Relaxed structures from a DFT study of AlMe2(OiPr) adsorbed on Si0.5Ge0.5(100)-(2×1), with one H on each dimer atom

They can include metastable forms and reference structures, such as a clean host or a free molecule. Learned potentials proposed many of the starting structures, and made any amorphous part.

A slab (AlC5Ge28H37OSi28), relaxed in r2SCAN+rVV10 with the first 32 atoms held:
100
Lattice="11.0667 0 0 0 11.0667 0 0 0 35" pbc="T T F"
H 3.598 0.842 5.015
H 9.121 0.841 5.006
H 4.704 1.916 5.021
H 10.257 1.954 5.036
H 0.807 3.582 5.037
H 6.372 3.599 5.017
H 1.93 4.685 5.029
H 7.483 4.721 5.046
H 9.133 6.326 5.044
H 3.584 6.371 5
H 4.724 7.489 5.036
H 10.237 7.505 5.044
H 0.831 9.102 5.049
H 6.342 9.119 5.042
H 1.928 10.234 5.017
H 7.467 10.225 5.018
Ge 2.767 0 5.959
Ge 8.3 0 5.959
Si 0 2.767 5.959
Ge 5.533 2.767 5.959
Ge 2.767 5.533 5.959
Si 8.3 5.533 5.959
Si 0 8.3 5.959
Si 5.533 8.3 5.959
Si 1.383 1.383 7.343
Ge 6.917 1.383 7.343
Si 4.15 4.15 7.343
Ge 9.683 4.15 7.343
Si 1.383 6.917 7.343
Si 6.917 6.917 7.343
Ge 4.15 9.683 7.343
Ge 9.683 9.683 7.343
Si 2.725 2.807 8.674
Si 0.05 5.512 8.702
Ge 5.533 5.533 8.722
Ge 2.752 8.279 8.742
Si 8.258 8.305 8.687
Si 5.55 11.048 8.714
Ge 11.062 0.046 8.761
Ge 8.332 2.74 8.788
Ge 4.117 1.384 9.984
Ge 9.667 6.903 9.983
Si 1.366 4.126 10.133
Si 6.934 4.161 10.062
Si 1.393 9.703 10.057
Si 9.713 1.397 10.233
Ge 4.162 6.92 10.221
Ge 6.909 9.671 10.169
Ge 5.532 2.774 11.368
Si 8.281 5.547 11.352
Ge 11.049 8.328 11.365
Si 2.765 11.059 11.354
Si 0.039 2.759 11.58
Ge 2.724 5.492 11.61
Si 5.539 8.312 11.634
Ge 8.345 11.055 11.646
Si 1.459 1.286 12.828
Ge 9.647 4.249 12.844
Si 6.993 6.849 12.834
Si 4.081 9.776 12.829
Ge 6.815 1.421 12.941
Ge 4.214 4.075 12.945
Ge 1.284 6.984 12.922
Si 9.784 9.605 12.928
Si 4.974 0.454 14.12
Ge 7.753 3.353 14.099
Si 6.043 5.104 14.098
Si 10.525 6.056 14.14
Ge 8.795 7.779 14.129
Ge 2.274 8.867 14.115
Si 0.524 10.583 14.077
Ge 3.25 2.183 14.157
H 8.524 0.054 15.294
H 5.305 0.024 15.508
H 5.726 5.508 15.497
H 10.87 5.656 15.534
H 0.212 10.986 15.476
H 2.822 2.529 15.589
H 8.141 3.083 15.587
H 8.358 8.133 15.555
H 2.678 8.526 15.558
H 11.043 2.685 15.744
C 8.431 0.14 16.383
H 5.81 2.358 16.639
H 7.399 10.954 16.639
C 10.752 2.65 16.8
H 9.071 10.425 16.806
Al 8.961 1.91 17.034
H 10.828 3.665 17.198
H 0.439 2.04 17.308
H 5.744 3.918 17.48
C 5.644 2.837 17.609
H 4.622 2.616 17.924
O 7.971 2.657 18.21
C 6.659 2.344 18.632
H 6.551 1.251 18.726
H 6.513 4.057 19.922
C 6.423 2.971 19.995
H 5.429 2.726 20.373
H 7.166 2.614 20.71

A slab (AlC5Ge28H37OSi28), relaxed in r2SCAN+rVV10 with the first 32 atoms held:
100
Lattice="11.0667 0 0 0 11.0667 0 0 0 35" pbc="T T F"
H 3.598 0.842 5.015
H 9.121 0.841 5.006
H 4.704 1.916 5.021
H 10.257 1.954 5.036
H 0.807 3.582 5.037
H 6.372 3.599 5.017
H 1.93 4.685 5.029
H 7.483 4.721 5.046
H 9.133 6.326 5.044
H 3.584 6.371 5
H 4.724 7.489 5.036
H 10.237 7.505 5.044
H 0.831 9.102 5.049
H 6.342 9.119 5.042
H 1.928 10.234 5.017
H 7.467 10.225 5.018
Ge 2.767 0 5.959
Ge 8.3 0 5.959
Si 0 2.767 5.959
Ge 5.533 2.767 5.959
Ge 2.767 5.533 5.959
Si 8.3 5.533 5.959
Si 0 8.3 5.959
Si 5.533 8.3 5.959
Si 1.383 1.383 7.343
Ge 6.917 1.383 7.343
Si 4.15 4.15 7.343
Ge 9.683 4.15 7.343
Si 1.383 6.917 7.343
Si 6.917 6.917 7.343
Ge 4.15 9.683 7.343
Ge 9.683 9.683 7.343
Si 2.725 2.807 8.674
Si 0.051 5.513 8.703
Ge 5.532 5.534 8.721
Ge 2.753 8.277 8.742
Si 8.259 8.303 8.688
Si 5.55 11.046 8.713
Ge 11.065 0.044 8.762
Ge 8.332 2.741 8.787
Ge 4.12 1.385 9.981
Ge 9.665 6.899 9.986
Si 1.37 4.131 10.134
Si 6.932 4.164 10.059
Si 1.396 9.699 10.059
Si 9.714 1.398 10.229
Ge 4.16 6.919 10.224
Ge 6.905 9.664 10.168
Ge 5.534 2.776 11.363
Si 8.277 5.545 11.355
Ge 11.05 8.323 11.367
Si 2.771 11.059 11.352
Si 0.038 2.768 11.574
Ge 2.734 5.487 11.624
Si 5.54 8.3 11.641
Ge 8.336 11.057 11.632
Si 1.462 1.296 12.812
Ge 9.632 4.237 12.842
Si 6.991 6.836 12.849
Si 4.096 9.784 12.832
Ge 6.826 1.434 12.927
Ge 1.272 6.969 12.936
Si 9.77 9.607 12.912
Ge 4.232 4.071 12.956
Si 4.994 0.462 14.117
Si 6.08 5.065 14.115
Si 10.502 6.046 14.143
Ge 8.79 7.787 14.131
Ge 2.241 8.902 14.067
Si 0.489 10.617 14.06
Ge 3.255 2.177 14.151
Ge 7.786 3.313 14.15
H 2.984 5.588 15.247
H 5.351 0.05 15.503
H 5.763 5.465 15.514
H 10.818 5.633 15.539
H 0.171 11.021 15.459
H 2.819 2.508 15.583
H 8.2 2.971 15.591
H 8.361 8.159 15.556
H 2.625 8.627 15.555
H 5.509 8.212 15.743
C 2.89 5.66 16.336
H 1.859 5.401 16.59
H 0.272 7.999 16.577
H 3.533 4.875 16.749
C 5.211 8.162 16.796
Al 3.418 7.423 17.009
H 5.286 9.171 17.208
H 5.962 7.545 17.3
H 0.197 9.484 17.542
C 0.095 8.397 17.581
H 10.136 8.15 17.865
O 2.415 8.158 18.181
H 0.984 6.722 18.576
C 1.098 7.819 18.57
C 0.856 8.337 19.977
H 0.956 9.424 19.991
H 10.923 8.072 20.326
H 1.589 7.917 20.666

A slab (AlC5Ge28H37OSi28), relaxed in r2SCAN+rVV10 with the first 32 atoms held:
100
Lattice="11.0667 0 0 0 11.0667 0 0 0 35" pbc="T T F"
H 3.598 0.842 5.015
H 9.121 0.841 5.006
H 4.704 1.916 5.021
H 10.257 1.954 5.036
H 0.807 3.582 5.037
H 6.372 3.599 5.017
H 1.93 4.685 5.029
H 7.483 4.721 5.046
H 9.133 6.326 5.044
H 3.584 6.371 5
H 4.724 7.489 5.036
H 10.237 7.505 5.044
H 0.831 9.102 5.049
H 6.342 9.119 5.042
H 1.928 10.234 5.017
H 7.467 10.225 5.018
Ge 2.767 0 5.959
Ge 8.3 0 5.959
Si 0 2.767 5.959
Ge 5.533 2.767 5.959
Ge 2.767 5.533 5.959
Si 8.3 5.533 5.959
Si 0 8.3 5.959
Si 5.533 8.3 5.959
Si 1.383 1.383 7.343
Ge 6.917 1.383 7.343
Si 4.15 4.15 7.343
Ge 9.683 4.15 7.343
Si 1.383 6.917 7.343
Si 6.917 6.917 7.343
Ge 4.15 9.683 7.343
Ge 9.683 9.683 7.343
Si 2.725 2.808 8.676
Si 0.053 5.512 8.701
Ge 5.533 5.532 8.722
Ge 2.753 8.276 8.741
Si 8.259 8.305 8.688
Si 5.549 11.05 8.713
Ge 11.062 0.045 8.761
Ge 8.331 2.739 8.788
Ge 4.12 1.386 9.986
Ge 9.671 6.903 9.981
Si 1.369 4.129 10.137
Si 6.931 4.16 10.063
Si 1.393 9.699 10.053
Si 9.714 1.399 10.231
Ge 4.16 6.914 10.222
Ge 6.907 9.672 10.167
Si 8.288 5.543 11.345
Si 2.765 11.056 11.346
Ge 5.535 2.773 11.378
Ge 11.056 8.322 11.367
Si 0.039 2.764 11.578
Ge 2.727 5.492 11.627
Si 5.532 8.312 11.628
Ge 8.339 11.061 11.642
Si 1.464 1.287 12.813
Ge 9.637 4.242 12.845
Si 6.998 6.853 12.815
Si 4.078 9.778 12.824
Ge 1.285 6.988 12.943
Si 9.781 9.607 12.913
Ge 6.825 1.433 12.951
Ge 4.206 4.057 12.967
Si 4.987 0.443 14.118
Si 6.086 5.068 14.052
Si 10.519 6.05 14.143
Ge 8.795 7.781 14.119
Ge 2.268 8.886 14.122
Si 0.51 10.597 14.065
Ge 3.248 2.156 14.176
Ge 7.793 3.323 14.163
H 2.796 5.304 15.338
H 5.795 5.609 15.439
H 10.839 5.649 15.542
H 8.348 8.147 15.543
H 0.169 11.013 15.458
H 5.338 11.041 15.488
H 2.771 2.474 15.592
H 8.213 3.023 15.608
H 2.68 8.574 15.569
C 2.931 5.369 16.423
H 6.442 1.697 16.73
H 2.64 6.38 16.722
O 5.174 3.28 16.827
H 2.204 4.676 16.861
Al 4.742 4.926 17.018
H 4.2 0.959 17.517
C 5.907 2.279 17.497
H 7.622 3.528 17.926
H 5.55 7.185 17.898
H 6.822 5.985 18.142
C 4.943 1.347 18.215
C 5.742 6.144 18.176
C 6.938 2.86 18.452
H 5.471 0.504 18.666
H 7.525 2.063 18.914
H 4.418 1.89 19.006
H 6.448 3.429 19.247
H 5.438 6.038 19.223

A slab (AlC5Ge28H37OSi28), relaxed in r2SCAN+rVV10 with the first 32 atoms held:
100
Lattice="11.0667 0 0 0 11.0667 0 0 0 35" pbc="T T F"
H 3.598 0.842 5.015
H 9.121 0.841 5.006
H 4.704 1.916 5.021
H 10.257 1.954 5.036
H 0.807 3.582 5.037
H 6.372 3.599 5.017
H 1.93 4.685 5.029
H 7.483 4.721 5.046
H 9.133 6.326 5.044
H 3.584 6.371 5
H 4.724 7.489 5.036
H 10.237 7.505 5.044
H 0.831 9.102 5.049
H 6.342 9.119 5.042
H 1.928 10.234 5.017
H 7.467 10.225 5.018
Ge 2.767 0 5.959
Ge 8.3 0 5.959
Si 0 2.767 5.959
Ge 5.533 2.767 5.959
Ge 2.767 5.533 5.959
Si 8.3 5.533 5.959
Si 0 8.3 5.959
Si 5.533 8.3 5.959
Si 1.383 1.383 7.343
Ge 6.917 1.383 7.343
Si 4.15 4.15 7.343
Ge 9.683 4.15 7.343
Si 1.383 6.917 7.343
Si 6.917 6.917 7.343
Ge 4.15 9.683 7.343
Ge 9.683 9.683 7.343
Si 2.723 2.808 8.673
Si 0.05 5.513 8.703
Ge 5.551 5.527 8.721
Ge 2.739 8.283 8.742
Si 8.256 8.305 8.693
Si 5.552 11.044 8.713
Ge 0.004 0.029 8.759
Ge 8.328 2.755 8.787
Ge 4.117 1.381 9.976
Ge 9.665 6.897 9.989
Si 1.365 4.129 10.134
Si 6.957 4.185 10.095
Si 1.372 9.676 10.091
Si 9.711 1.392 10.191
Ge 4.173 6.927 10.183
Ge 6.905 9.67 10.176
Si 2.765 11.053 11.349
Ge 5.535 2.777 11.353
Si 8.299 5.589 11.415
Ge 10.998 8.309 11.42
Si 0.023 2.74 11.547
Ge 8.357 0.008 11.617
Ge 2.753 5.51 11.576
Si 5.526 8.292 11.626
Si 1.452 1.285 12.806
Si 4.084 9.774 12.823
Ge 6.829 1.435 12.912
Ge 4.225 4.083 12.926
Ge 9.62 4.194 12.852
Si 6.988 6.893 12.877
Ge 1.326 7.002 12.921
Si 9.723 9.616 12.946
Si 5.002 0.451 14.095
Ge 3.268 2.171 14.114
Si 6.048 5.098 14.1
Ge 2.266 8.908 14.129
Si 0.486 10.606 14.062
Ge 7.743 3.322 14.165
Si 0.178 5.34 14.161
Ge 8.436 8.143 14.328
H 1.211 4.298 14.406
H 7.422 9.135 14.966
H 5.343 0.051 15.491
H 5.672 5.473 15.495
H 0.178 11.046 15.456
H 2.852 2.505 15.56
H 8.141 2.955 15.605
H 2.682 8.569 15.571
O 10.768 5.77 15.757
H 2.378 5.003 16.145
H 0.495 3.131 16.168
Al 9.495 7.086 16.35
H 0.408 8.736 16.74
H 7.85 5.138 16.879
H 1.98 6.572 16.884
H 10.035 3.516 16.993
C 0.046 3.673 17.001
C 0.369 5.147 16.951
C 1.839 5.494 16.957
C 10.581 8.429 17.293
C 8.176 6.053 17.38
H 9.999 9.339 17.469
H 7.274 6.648 17.559
H 10.947 5.65 17.789
H 0.45 3.254 17.925
H 2.277 5.154 17.898
H 10.915 8.079 18.277
H 8.557 5.764 18.366

A slab (AlC5Ge28H37OSi28), relaxed in r2SCAN+rVV10 with the first 32 atoms held:
100
Lattice="11.0667 0 0 0 11.0667 0 0 0 35" pbc="T T F"
H 3.598 0.842 5.015
H 9.121 0.841 5.006
H 4.704 1.916 5.021
H 10.257 1.954 5.036
H 0.807 3.582 5.037
H 6.372 3.599 5.017
H 1.93 4.685 5.029
H 7.483 4.721 5.046
H 9.133 6.326 5.044
H 3.584 6.371 5
H 4.724 7.489 5.036
H 10.237 7.505 5.044
H 0.831 9.102 5.049
H 6.342 9.119 5.042
H 1.928 10.234 5.017
H 7.467 10.225 5.018
Ge 2.767 0 5.959
Ge 8.3 0 5.959
Si 0 2.767 5.959
Ge 5.533 2.767 5.959
Ge 2.767 5.533 5.959
Si 8.3 5.533 5.959
Si 0 8.3 5.959
Si 5.533 8.3 5.959
Si 1.383 1.383 7.343
Ge 6.917 1.383 7.343
Si 4.15 4.15 7.343
Ge 9.683 4.15 7.343
Si 1.383 6.917 7.343
Si 6.917 6.917 7.343
Ge 4.15 9.683 7.343
Ge 9.683 9.683 7.343
Si 2.723 2.808 8.678
Si 0.053 5.51 8.7
Ge 5.541 5.519 8.72
Ge 2.748 8.293 8.743
Si 8.257 8.304 8.688
Si 5.55 11.046 8.714
Ge 0.015 0.039 8.76
Ge 8.317 2.745 8.786
Ge 4.119 1.381 9.987
Ge 9.665 6.898 9.978
Si 1.367 4.132 10.139
Si 6.91 4.139 10.093
Si 1.42 9.723 10.093
Si 9.721 1.402 10.191
Ge 4.16 6.915 10.185
Ge 6.905 9.669 10.171
Si 8.277 5.54 11.348
Si 2.788 0.037 11.415
Ge 5.487 2.757 11.421
Ge 11.054 8.326 11.354
Ge 8.368 0.006 11.604
Si 0.023 2.751 11.557
Ge 2.752 5.502 11.597
Si 5.524 8.283 11.612
Si 1.446 1.338 12.846
Ge 9.638 4.236 12.83
Si 6.983 6.832 12.83
Si 4.075 9.738 12.846
Ge 6.876 1.452 12.927
Ge 1.294 6.983 12.904
Si 9.78 9.608 12.899
Ge 4.169 4.071 12.983
Si 6.042 5.085 14.102
Si 10.54 6.039 14.114
Ge 8.812 7.763 14.094
Ge 2.237 8.873 14.132
Si 0.495 10.61 14.06
Si 5.69 10.848 14.134
Ge 7.784 3.356 14.162
Ge 2.85 2.547 14.365
H 6.716 9.797 14.368
H 1.824 3.538 14.986
H 5.738 5.521 15.498
H 10.87 5.65 15.516
H 8.405 8.112 15.537
H 0.127 10.993 15.456
H 8.213 3.023 15.602
H 2.622 8.502 15.574
O 5.231 0.21 15.739
H 7.927 10.537 16.062
H 6.049 8.651 16.162
Al 3.943 1.491 16.366
H 5.887 3.186 16.726
H 7.537 1.044 16.794
H 2.315 10.595 16.901
C 5.939 10.676 16.921
C 7.406 11.032 16.883
H 4.547 9.041 17.03
C 5.625 9.203 17.002
C 5.007 2.863 17.291
C 2.662 0.428 17.415
H 4.405 3.761 17.463
H 1.77 1.02 17.645
H 5.473 0.123 17.765
H 7.872 10.706 17.814
H 6.059 8.797 17.918
H 5.359 2.533 18.274
H 3.081 0.111 18.377

The free adsorbate (AlC5H13O), relaxed in r2SCAN+rVV10:
20
AlC5H13O
Al 1.256 -0.354 -0.638
C 2.923 0.554 -1.046
H 3.777 0.052 -0.582
H 2.921 1.589 -0.701
H 3.125 0.562 -2.121
C 0.878 -2.2 -1.133
H 1.604 -2.885 -0.684
H 0.961 -2.34 -2.215
H -0.116 -2.54 -0.836
C -2.22 1.053 -0.142
C -1.206 0.268 0.674
C -1.281 0.614 2.151
O 0.096 0.557 0.2
H -3.237 0.855 0.202
H -2.156 0.783 -1.198
H -2.021 2.122 -0.049
H -1.417 -0.806 0.554
H -0.544 0.043 2.716
H -1.071 1.677 2.292
H -2.272 0.397 2.554
